Relaxed structures from a DFT study of a regular Al-O bond near the interface of amorphous Al2O3 on amorphous InGa3Zn2O8

They can include metastable forms and reference structures, such as a clean host or a free molecule. Learned potentials proposed many of the starting structures, and made any amorphous part.

A reaction's end (Al52Ga30H2In10O158Zn20), relaxed in r2SCAN:
272
Lattice="11 0 0 0 11 0 0 0 25.3497" pbc="T T T"
Ga 8.357 3.901 0.234
O 7.865 9.371 0.229
O 0.277 9.902 0.286
In 2.505 3.9 0.438
Zn 7.568 0.323 0.713
Zn 3.597 0.673 0.68
O 5.612 7.195 0.75
Ga 9.583 9.081 0.932
Ga 5.535 5.229 0.957
Ga 3.429 7.341 1
O 5.786 3.181 1.208
O 3.679 5.469 1.154
O 8.947 5.458 1.16
In 10.979 6.184 1.249
O 1.508 7.724 1.193
O 8.966 2.813 1.616
O 2.986 2.285 1.674
Zn 10.912 2.861 1.7
O 3.292 10.096 1.723
O 0.357 0.982 1.766
Zn 1.441 9.703 1.901
O 8.985 10.546 2.14
O 6.272 0.332 2.174
O 0.787 4.453 2.318
O 9.867 7.787 2.333
Ga 6.036 2.076 2.614
O 6.007 5.492 2.793
Zn 8.304 6.389 2.777
O 3.923 7.817 2.777
O 7.261 7.984 3.113
Ga 10.292 0.366 3.164
Zn 8.677 3.657 3.286
Ga 5.619 7.274 3.304
Ga 3.853 9.847 3.446
Ga 2.821 1.997 3.454
In 7.29 10.001 3.471
O 0.384 9.822 3.603
O 7.274 2.417 3.948
O 4.648 2.519 3.86
Zn 4.784 4.554 3.902
O 0.966 6.709 3.86
Ga 10.724 8.059 3.961
O 2.865 0.329 4.125
Ga 1.274 4.804 4.068
O 10.012 1.847 4.281
O 8.717 5.22 4.31
Zn 2.81 7.123 4.333
O 5.421 9.766 4.396
O 1.752 2.934 4.574
O 3.115 5.192 4.667
O 8.671 10.659 4.932
O 2.958 8.903 5.045
O 5.147 7.21 5.139
Zn 1.61 10.333 5.132
Ga 8.322 1.502 5.219
Ga 5.502 2.423 5.555
O 5.912 4.235 5.614
O 10.071 7.989 5.646
O 0.539 4.697 5.817
Zn 10.709 2.914 5.858
Ga 4.634 8.843 5.97
O 6.668 1.125 6.128
In 7.819 4.971 6.227
Zn 4.823 5.842 6.389
O 8.773 2.846 6.5
In 2.458 3.848 6.514
Zn 10.778 6.318 6.615
O 4.051 2.405 6.719
In 9.139 9.55 6.697
O 0.588 10.289 6.71
O 4.562 10.429 7.005
O 7.11 9.135 7.218
O 0.964 2.469 7.442
Ga 6.342 10.788 7.406
O 9.221 5.71 7.482
O 1.381 7.043 7.474
O 6.336 6.001 7.616
O 3.667 5.066 7.731
Zn 1.514 0.605 7.751
O 4.25 8.029 7.779
Ga 0.882 8.734 7.78
O 8.845 0.237 8.078
Ga 4.448 1.89 8.431
In 8.049 2.21 8.482
O 10.136 8.832 8.466
O 6.132 1.15 8.708
Zn 2.939 6.697 8.675
Ga 3.885 9.755 8.679
In 6.219 7.787 8.779
O 3.147 0.71 8.879
Ga 5.465 4.801 8.917
O 2.06 9.466 8.944
O 7.15 3.994 9.038
Ga 0.38 2.743 9.215
Zn 8.826 5.148 9.269
O 9.661 3.221 9.542
O 4.512 3.262 9.647
O 5.521 9.678 9.636
O 0.26 0.865 9.687
Ga 9.594 10.934 9.782
O 1.638 3.926 9.85
O 4.919 6.27 9.931
O 7.862 7.188 9.942
Ga 9.569 7.87 9.927
O 10.29 6.238 10.241
Zn 1.918 0.024 10.347
Zn 6.301 0.249 10.572
O 8.218 1.008 10.565
O 2.355 6.9 10.722
Ga 3.109 3.288 10.826
O 9.816 9.468 10.964
In 0.865 5.395 11.239
O 3.026 9.816 11.327
O 2.433 1.709 11.52
In 9.145 2.628 11.666
Zn 7.6 6.302 11.714
Ga 4.236 6.423 11.678
O 5.299 1.075 12.034
O 3.521 4.647 12.017
Ga 2.19 8.354 11.957
O 10.925 3.646 12.09
O 8.058 4.444 12.086
O 5.905 6.992 12.359
Zn 3.693 0.166 12.54
H 9.664 5.739 12.698
O 10.276 1.068 12.788
Ga 1.067 1.467 12.803
Ga 9.788 9.129 12.82
O 8.332 7.987 12.866
O 0.568 8.279 12.948
H 9.615 6.423 12.978
O 3.418 7.505 13.068
Ga 6.164 1.877 13.409
O 0.976 5.58 13.37
Ga 6.599 8.317 13.488
O 1.966 10.986 13.507
O 8.017 2.123 13.61
O 5.964 3.683 13.717
Al 7.804 4.1 13.814
Zn 4.094 4.183 13.759
O 6.443 10.108 13.773
Al 0.191 4.069 13.859
O 1.354 2.739 14.03
Al 0.772 7.051 14.271
O 9.712 10.042 14.412
Ga 9.428 0.965 14.566
O 9.535 4.049 14.565
O 7.489 5.631 14.763
Al 3.739 7.534 14.88
O 4.188 5.732 15.031
O 5.495 1.394 15.127
O 5.772 7.642 15.096
O 3.411 9.334 15.145
O 10.331 7.279 15.24
Al 2.037 10.474 15.171
Al 6.444 10.879 15.329
O 2.087 6.883 15.389
O 3.29 3.456 15.509
Al 5.876 5.814 15.618
Al 8.778 6.501 15.709
Al 1.504 2.519 15.812
O 0.822 4.297 15.848
O 8.058 0.388 15.895
O 10.544 1.916 15.868
Al 2.525 5.159 15.857
Al 9.98 8.997 15.888
O 0.691 9.661 16.046
O 2.322 0.964 16.051
O 8.315 8.231 16.092
Al 4.801 2.738 16.167
Al 9.853 3.588 16.362
O 5.84 4.16 16.491
O 5.773 9.824 16.544
Al 6.641 8.239 16.734
Al 4.111 9.375 16.793
O 8.148 2.892 16.939
O 9.041 5.203 16.915
O 4.117 7.657 17.042
O 6.749 6.399 17.164
Al 7.371 4.441 17.358
Al 8.041 1.229 17.463
O 2.641 5.3 17.609
O 4.378 1.975 17.665
O 2.937 10.217 17.672
O 1.617 2.59 17.766
Al 1.181 9.635 17.791
Al 2.753 1.048 17.922
Al 2.928 6.976 18.148
O 10.395 3.493 18.189
O 1.48 7.971 18.248
O 10.283 9.135 18.152
O 6.615 0.644 18.329
Al 1.275 4.349 18.364
O 9.438 0.837 18.48
Al 10.998 1.828 18.536
O 6.939 8.562 18.465
O 0.973 0.242 18.586
O 0.207 5.749 18.6
Al 7.335 6.857 18.928
Al 9.548 5.075 18.958
Al 10.833 7.459 18.97
O 7.597 4.796 19.079
O 9.079 6.88 19.09
Al 5.215 1.585 19.211
Al 6.464 10.088 19.381
Al 9.539 10.273 19.356
O 4.808 9.373 19.644
O 3.475 0.965 19.675
O 3.54 6.806 19.778
O 6.047 2.932 20.134
O 1.971 4.257 20.082
O 6.044 6.458 20.083
O 8.042 10.103 20.235
O 0.552 1.926 20.25
Al 1.07 0.177 20.481
Al 6.23 4.719 20.526
O 5.791 0.482 20.622
Al 4.987 7.847 20.631
O 2.187 9.764 20.597
O 9.87 4.713 20.681
O 0.267 7.515 20.692
Al 3.867 10.496 20.675
Al 3.025 5.51 20.832
O 10.521 10.356 20.786
Al 1.39 3.044 21.26
O 4.455 4.62 21.4
Al 6.65 1.832 21.485
Al 0.124 5.843 21.546
Al 1.811 8.168 21.539
O 6.329 8.595 21.615
O 1.881 6.262 21.939
O 3.675 8.205 21.886
Al 7.691 9.579 21.896
O 8.332 2.355 21.975
O 7.268 4.894 22.034
Al 8.954 4.223 22.151
O 1.094 0.429 22.279
O 2.772 2.462 22.264
O 0.492 3.99 22.408
O 4.001 10.938 22.487
Al 10.71 10.195 22.599
Al 4.212 3.411 22.675
O 9.181 9.066 22.724
O 9.855 6.042 22.776
O 7.186 0.108 22.854
O 5.704 2.474 22.85
O 0.904 8.849 23.044
Al 2.57 0.835 23.053
Al 8.523 1.368 23.466
Al 6.649 5.774 23.452
O 5.074 6.394 23.456
Al 4.287 7.917 23.487
Al 5.459 10.807 23.532
Al 9.317 7.483 23.557
O 10.024 0.485 23.884
O 9.315 3.771 23.948
Al 0.081 3.974 24.083
O 7.649 7.118 24.053
O 5.455 9.147 24.156
O 4.1 3.498 24.437
O 2.956 8.024 24.64
O 2.151 0.56 24.706
Al 5.754 2.601 24.773
O 6.69 4.584 24.833
Al 1.127 8.398 24.786
O 5.166 0.872 24.902
O 7.58 1.919 24.872
O 0.967 5.175 25.002
O 10.338 7.708 24.995
O 0.551 2.603 25.096
Al 6.646 8.2 25.081
Al 0.443 0.757 25.241

A reaction's end (Al52Ga30H2In10O158Zn20), relaxed in r2SCAN:
272
Lattice="11 0 0 0 11 0 0 0 25.3497" pbc="T T T"
Ga 8.361 3.899 0.242
O 7.869 9.368 0.238
O 0.281 9.9 0.294
In 2.509 3.897 0.446
Zn 7.573 0.32 0.721
Zn 3.601 0.67 0.688
O 5.615 7.192 0.758
Ga 9.587 9.078 0.94
Ga 5.539 5.226 0.964
Ga 3.433 7.338 1.008
O 5.79 3.178 1.216
O 3.683 5.466 1.163
O 8.951 5.456 1.167
O 1.512 7.721 1.2
In 10.984 6.182 1.257
O 8.97 2.811 1.624
O 2.99 2.282 1.682
Zn 10.916 2.859 1.708
O 3.297 10.094 1.731
O 0.362 0.979 1.773
Zn 1.446 9.7 1.908
O 8.989 10.543 2.148
O 6.276 0.33 2.182
O 0.791 4.45 2.326
O 9.871 7.785 2.341
Ga 6.041 2.073 2.622
O 6.012 5.49 2.801
Zn 8.309 6.386 2.785
O 3.927 7.814 2.784
O 7.265 7.982 3.121
Ga 10.296 0.363 3.172
Zn 8.683 3.654 3.295
Ga 5.623 7.271 3.311
Ga 2.826 1.995 3.461
Ga 3.857 9.845 3.454
In 7.295 9.999 3.479
O 0.389 9.82 3.611
O 4.653 2.517 3.868
Zn 4.788 4.552 3.91
O 0.971 6.707 3.868
O 7.279 2.415 3.956
Ga 10.728 8.056 3.969
O 2.869 0.327 4.134
Ga 1.278 4.802 4.076
O 10.017 1.845 4.288
O 8.722 5.218 4.319
Zn 2.815 7.121 4.341
O 5.425 9.764 4.404
O 1.757 2.932 4.582
O 3.12 5.19 4.675
O 8.676 10.657 4.94
O 5.152 7.208 5.146
O 2.963 8.901 5.053
Zn 1.614 10.33 5.14
Ga 8.327 1.499 5.227
Ga 5.507 2.421 5.562
O 5.917 4.232 5.622
O 10.076 7.988 5.655
O 0.543 4.695 5.825
Zn 10.714 2.911 5.865
Ga 4.639 8.841 5.978
O 6.673 1.123 6.135
In 7.825 4.969 6.236
Zn 4.828 5.84 6.396
O 8.778 2.843 6.507
In 2.463 3.847 6.521
Zn 10.783 6.316 6.624
O 4.055 2.403 6.727
In 9.144 9.548 6.705
O 0.593 10.287 6.719
O 4.567 10.427 7.013
O 7.116 9.133 7.226
O 0.97 2.467 7.45
Ga 6.347 10.786 7.414
O 9.226 5.706 7.491
O 1.386 7.041 7.482
O 6.341 5.999 7.623
O 3.673 5.063 7.739
Zn 1.52 0.603 7.758
O 4.256 8.027 7.787
Ga 0.887 8.731 7.789
O 8.85 0.235 8.086
Ga 4.453 1.888 8.439
In 8.054 2.209 8.49
O 10.141 8.831 8.475
O 6.136 1.148 8.716
Zn 2.945 6.696 8.682
Ga 3.89 9.753 8.687
In 6.224 7.785 8.787
O 3.152 0.708 8.887
Ga 5.47 4.799 8.924
O 7.155 3.993 9.045
O 2.065 9.463 8.952
Ga 0.385 2.741 9.222
Zn 8.834 5.146 9.279
O 9.666 3.219 9.55
O 5.527 9.676 9.644
O 0.265 0.863 9.695
O 4.518 3.26 9.655
Ga 9.598 10.933 9.79
O 1.644 3.923 9.857
O 4.925 6.268 9.939
Ga 9.575 7.868 9.936
O 7.868 7.186 9.951
O 10.298 6.237 10.25
Zn 1.923 0.021 10.355
Zn 6.306 0.247 10.58
O 8.223 1.006 10.572
O 2.362 6.898 10.73
Ga 3.115 3.285 10.834
O 9.822 9.467 10.973
In 0.873 5.392 11.246
O 3.032 9.813 11.335
O 2.438 1.706 11.528
In 9.149 2.626 11.674
Zn 7.602 6.297 11.72
Ga 4.241 6.421 11.686
O 5.303 1.074 12.041
O 3.525 4.644 12.025
Ga 2.195 8.352 11.966
O 10.93 3.644 12.096
O 8.06 4.439 12.094
O 5.911 6.99 12.367
Zn 3.698 0.163 12.549
H 9.682 5.748 12.71
O 10.281 1.065 12.796
Ga 1.072 1.464 12.811
Ga 9.794 9.129 12.829
O 8.337 7.989 12.873
H 9.604 6.431 12.986
O 0.573 8.276 12.956
O 3.424 7.503 13.076
Ga 6.168 1.875 13.418
O 0.981 5.577 13.377
Ga 6.603 8.315 13.496
O 1.97 10.983 13.515
O 8.021 2.119 13.618
O 5.967 3.68 13.727
Al 7.808 4.098 13.822
Zn 4.097 4.18 13.768
O 6.446 10.106 13.781
Al 0.195 4.066 13.865
O 1.358 2.736 14.038
Al 0.774 7.048 14.28
O 9.717 10.041 14.423
Ga 9.432 0.963 14.574
O 9.539 4.046 14.571
O 7.494 5.629 14.77
Al 3.743 7.531 14.889
O 4.192 5.729 15.04
O 5.498 1.391 15.135
O 5.777 7.64 15.104
O 3.415 9.331 15.153
Al 2.042 10.472 15.179
O 10.335 7.278 15.25
Al 6.447 10.877 15.337
O 2.09 6.88 15.396
O 3.293 3.453 15.517
Al 5.881 5.812 15.625
Al 8.782 6.499 15.717
Al 1.508 2.516 15.82
O 8.061 0.386 15.902
O 10.549 1.913 15.876
O 0.825 4.294 15.855
Al 2.528 5.157 15.864
Al 9.986 8.995 15.899
O 2.327 0.962 16.059
O 8.319 8.229 16.1
O 0.698 9.658 16.054
Al 4.805 2.736 16.175
Al 9.858 3.587 16.369
O 5.845 4.157 16.498
O 5.777 9.821 16.552
Al 6.645 8.237 16.742
Al 4.115 9.373 16.801
O 8.153 2.889 16.946
O 9.046 5.2 16.922
O 4.12 7.654 17.049
O 6.754 6.396 17.171
Al 7.376 4.438 17.365
Al 8.044 1.227 17.471
O 2.644 5.297 17.616
O 4.382 1.974 17.673
O 2.942 10.214 17.68
O 1.621 2.588 17.774
Al 1.186 9.633 17.798
Al 2.757 1.046 17.93
O 10.399 3.49 18.197
Al 2.931 6.973 18.156
O 10.287 9.132 18.155
O 6.619 0.641 18.337
O 1.484 7.968 18.256
Al 1.279 4.346 18.373
O 9.441 0.834 18.487
Al 0.002 1.825 18.544
O 6.943 8.559 18.473
O 0.977 0.239 18.593
O 0.212 5.746 18.608
Al 7.339 6.854 18.936
Al 9.553 5.072 18.966
Al 10.838 7.456 18.978
O 7.601 4.793 19.087
O 9.083 6.878 19.097
Al 5.22 1.582 19.219
Al 6.467 10.085 19.389
Al 9.543 10.269 19.363
O 3.479 0.963 19.683
O 4.811 9.37 19.651
O 3.544 6.803 19.786
O 6.052 2.928 20.143
O 1.976 4.253 20.09
O 6.048 6.455 20.091
O 8.046 10.1 20.242
O 0.556 1.923 20.258
Al 1.074 0.174 20.489
Al 6.235 4.716 20.534
O 5.795 0.479 20.63
Al 4.991 7.844 20.638
O 2.191 9.761 20.604
O 9.874 4.711 20.689
O 0.27 7.513 20.7
Al 3.871 10.493 20.683
Al 3.029 5.507 20.841
O 10.525 10.353 20.793
Al 1.394 3.041 21.268
O 4.459 4.617 21.408
Al 6.655 1.829 21.494
Al 1.815 8.165 21.547
Al 0.128 5.841 21.554
O 6.334 8.592 21.622
O 1.885 6.259 21.946
O 3.679 8.202 21.893
Al 7.695 9.576 21.903
O 8.336 2.352 21.983
O 7.272 4.891 22.042
Al 8.958 4.22 22.159
O 1.098 0.426 22.287
O 2.776 2.46 22.272
O 0.495 3.987 22.415
O 4.005 10.935 22.495
Al 10.714 10.193 22.607
Al 4.216 3.408 22.683
O 9.185 9.063 22.731
O 9.86 6.04 22.785
O 7.19 0.106 22.861
O 5.708 2.471 22.858
Al 2.573 0.832 23.06
O 0.908 8.846 23.051
Al 8.527 1.366 23.474
Al 6.653 5.771 23.46
O 5.078 6.391 23.463
Al 4.291 7.915 23.494
Al 5.463 10.804 23.539
Al 9.321 7.481 23.565
O 10.029 0.482 23.892
O 9.319 3.768 23.957
Al 0.085 3.972 24.091
O 7.653 7.116 24.061
O 5.459 9.145 24.163
O 4.104 3.496 24.445
O 2.96 8.022 24.648
O 2.155 0.557 24.714
Al 5.759 2.598 24.781
O 6.694 4.581 24.841
Al 1.132 8.395 24.794
O 5.17 0.869 24.91
O 7.584 1.916 24.88
O 0.971 5.173 25.01
O 10.343 7.706 25.003
O 0.556 2.6 25.104
Al 6.65 8.197 25.089
Al 0.447 0.755 25.249

A reaction's end (Al52Ga30H2In10O158Zn20), relaxed in r2SCAN:
272
Lattice="11 0 0 0 11 0 0 0 25.3497" pbc="T T T"
Ga 8.359 3.894 0.221
O 7.856 9.373 0.23
O 0.278 9.902 0.277
In 2.506 3.901 0.42
Zn 7.548 0.327 0.706
Zn 3.598 0.686 0.679
O 5.619 7.19 0.761
Ga 9.577 9.091 0.926
Ga 5.537 5.23 0.957
Ga 3.416 7.332 1.007
O 5.771 3.19 1.2
O 3.677 5.464 1.159
O 8.933 5.456 1.159
In 10.964 6.185 1.246
O 1.498 7.722 1.202
O 8.973 2.816 1.608
O 2.973 2.296 1.674
Zn 10.92 2.868 1.684
O 3.281 10.111 1.726
O 0.351 0.985 1.755
Zn 1.431 9.711 1.897
O 8.973 10.555 2.134
O 6.263 0.354 2.179
O 0.762 4.467 2.329
O 9.853 7.797 2.329
Ga 6.027 2.099 2.613
O 5.999 5.498 2.8
Zn 8.29 6.41 2.76
O 3.912 7.822 2.775
O 7.247 7.997 3.121
Ga 10.278 0.382 3.153
Zn 8.682 3.69 3.259
Ga 5.607 7.282 3.302
Ga 3.836 9.87 3.446
Ga 2.805 2.017 3.455
In 7.274 10.014 3.467
O 0.367 9.836 3.599
O 4.633 2.544 3.855
O 7.268 2.466 3.934
Zn 4.751 4.579 3.895
O 0.936 6.722 3.883
Ga 10.698 8.077 3.96
O 2.848 0.35 4.13
Ga 1.247 4.817 4.077
O 10.005 1.862 4.277
O 8.72 5.247 4.297
Zn 2.785 7.139 4.319
O 5.403 9.782 4.395
O 1.737 2.951 4.58
O 3.091 5.212 4.672
O 8.648 10.691 4.921
O 2.933 8.919 5.032
O 5.138 7.226 5.141
Zn 1.587 10.353 5.129
Ga 8.305 1.536 5.197
Ga 5.478 2.46 5.549
O 5.889 4.269 5.615
O 10.034 8.014 5.643
O 0.512 4.706 5.829
Zn 10.703 2.91 5.859
Ga 4.602 8.856 5.961
O 6.645 1.157 6.101
In 7.803 4.998 6.193
Zn 4.795 5.869 6.397
O 8.748 2.879 6.488
In 2.435 3.87 6.525
Zn 10.742 6.337 6.591
O 4.033 2.433 6.716
In 9.127 9.594 6.686
O 0.555 10.301 6.702
O 4.523 10.456 6.984
O 7.093 9.18 7.205
O 0.954 2.471 7.447
Ga 6.301 10.82 7.363
O 9.176 5.753 7.478
O 1.323 7.056 7.493
O 6.312 6.017 7.636
O 3.634 5.105 7.735
Zn 1.495 0.599 7.773
O 4.207 8.053 7.768
Ga 0.852 8.752 7.784
O 8.877 0.281 8.057
Ga 4.436 1.912 8.425
In 8.034 2.226 8.465
O 10.108 8.887 8.488
O 6.123 1.168 8.685
Zn 2.885 6.711 8.71
Ga 3.852 9.789 8.663
In 6.178 7.835 8.758
O 3.139 0.742 8.897
Ga 5.44 4.842 8.923
O 2.026 9.531 8.918
O 7.119 4.003 9.091
Ga 0.376 2.754 9.22
Zn 8.755 5.133 9.234
O 9.648 3.226 9.523
O 4.5 3.299 9.614
O 5.472 9.707 9.622
O 0.266 0.886 9.71
O 1.623 3.983 9.821
Ga 9.61 10.929 9.759
O 4.854 6.332 9.932
Ga 9.483 7.938 9.926
O 7.761 7.365 9.996
Zn 1.919 0.051 10.383
O 10.016 6.242 10.353
Zn 6.293 0.235 10.549
O 8.209 0.986 10.538
O 2.072 6.937 10.628
Ga 3.11 3.371 10.805
O 9.825 9.494 10.993
In 0.7 5.428 11.148
O 2.999 9.814 11.342
O 2.466 1.792 11.531
In 9.136 2.556 11.649
Ga 4.516 6.377 11.749
Zn 7.92 6.317 11.75
Ga 2.216 8.29 11.912
O 5.331 1.03 12.045
O 0.005 3.513 11.973
O 3.714 4.655 11.986
O 8.279 4.457 12.167
O 6.143 6.896 12.419
Zn 3.688 0.186 12.529
O 10.309 1.058 12.806
Ga 1.078 1.578 12.792
Ga 9.887 9.148 12.851
O 3.531 7.448 12.96
O 8.549 7.862 12.965
O 0.665 8.372 13.029
O 0.343 5.721 13.254
Ga 6.224 1.823 13.405
O 1.986 0.105 13.504
Ga 6.79 8.249 13.549
O 8.064 2.067 13.607
O 6.072 3.645 13.666
Al 10.988 4.061 13.685
Al 7.85 4.094 13.845
Zn 4.256 4.162 13.766
H 2.345 5.154 13.761
O 6.601 10.05 13.776
H 2.242 4.422 13.886
O 1.211 2.841 14.095
Al 0.66 7.082 14.291
O 9.736 10.034 14.455
Ga 9.466 0.94 14.593
O 9.524 3.97 14.634
O 7.534 5.625 14.794
Al 3.769 7.505 14.812
O 4.259 5.719 15.033
O 5.548 1.359 15.117
O 5.804 7.635 15.089
O 3.391 9.311 15.07
Al 2.027 10.487 15.13
O 2.103 6.785 15.208
Al 6.513 10.844 15.321
O 10.351 7.302 15.41
O 3.348 3.409 15.49
Al 5.922 5.813 15.64
Al 2.594 5.116 15.849
Al 8.78 6.519 15.783
O 8.099 0.362 15.931
O 10.563 1.88 15.931
Al 1.468 2.502 15.86
O 2.331 0.959 16.042
Al 9.976 9.024 15.989
O 0.718 9.672 16.043
O 0.89 4.277 16.124
O 8.283 8.252 16.094
Al 4.836 2.694 16.172
Al 9.869 3.551 16.42
O 5.874 4.131 16.476
O 5.769 9.822 16.519
Al 6.619 8.239 16.747
Al 4.103 9.38 16.712
O 9.043 5.173 16.944
O 8.157 2.859 16.974
O 4.108 7.667 16.989
O 6.761 6.395 17.178
Al 7.382 4.403 17.381
Al 8.058 1.2 17.496
O 2.723 5.324 17.596
O 4.404 1.947 17.668
O 2.969 10.208 17.653
O 1.636 2.531 17.81
Al 1.219 9.634 17.772
Al 2.775 1.032 17.927
Al 2.961 6.99 18.144
O 10.267 9.125 18.093
O 10.391 3.46 18.229
Al 1.27 4.356 18.214
O 1.492 7.966 18.222
O 6.625 0.616 18.342
O 9.451 0.814 18.512
O 6.93 8.554 18.472
O 0.983 0.202 18.606
Al 0.018 1.804 18.566
O 0.21 5.743 18.563
Al 7.341 6.85 18.939
Al 10.849 7.44 18.943
Al 9.564 5.064 18.956
O 7.595 4.791 19.094
O 9.087 6.877 19.078
Al 5.228 1.562 19.221
Al 6.47 10.075 19.397
Al 9.547 10.241 19.358
O 3.496 0.941 19.678
O 4.822 9.362 19.673
O 3.552 6.823 19.778
O 1.959 4.26 20.023
O 6.051 2.923 20.131
O 6.05 6.455 20.094
O 8.052 10.069 20.243
O 0.556 1.888 20.279
Al 1.074 0.145 20.494
Al 6.229 4.713 20.525
O 5.814 0.474 20.638
O 2.199 9.741 20.599
O 9.87 4.715 20.681
O 0.279 7.501 20.667
Al 4.995 7.838 20.653
Al 3.87 10.478 20.688
Al 3.017 5.494 20.786
O 10.531 10.311 20.787
Al 1.399 3.059 21.217
O 4.45 4.615 21.38
Al 6.655 1.835 21.486
Al 0.134 5.834 21.534
Al 1.821 8.146 21.534
O 6.337 8.575 21.647
O 1.893 6.248 21.917
O 3.68 8.2 21.901
Al 7.695 9.568 21.91
O 8.335 2.349 21.978
O 7.268 4.888 22.034
Al 8.953 4.219 22.145
O 2.768 2.455 22.24
O 1.1 0.383 22.293
O 0.51 3.993 22.391
O 4.005 10.937 22.494
Al 10.715 10.168 22.604
Al 4.204 3.407 22.657
O 9.184 9.056 22.737
O 5.702 2.477 22.845
O 9.872 6.04 22.774
O 7.193 0.096 22.872
Al 2.569 0.836 23.048
O 0.9 8.812 23.043
Al 8.524 1.358 23.466
Al 6.65 5.77 23.451
O 5.074 6.386 23.471
Al 4.285 7.909 23.499
Al 5.461 10.8 23.538
Al 9.322 7.472 23.56
O 10.026 0.481 23.885
O 9.322 3.776 23.94
Al 0.089 3.982 24.065
O 7.653 7.109 24.058
O 5.447 9.144 24.171
O 4.091 3.494 24.421
O 2.156 0.573 24.706
O 2.953 8.015 24.651
Al 5.753 2.609 24.763
O 6.689 4.576 24.828
Al 1.124 8.386 24.788
O 5.174 0.875 24.906
O 7.582 1.927 24.869
O 0.965 5.18 25.001
O 10.333 7.704 25.003
O 0.554 2.61 25.084
Al 6.646 8.193 25.081
Al 0.442 0.761 25.228
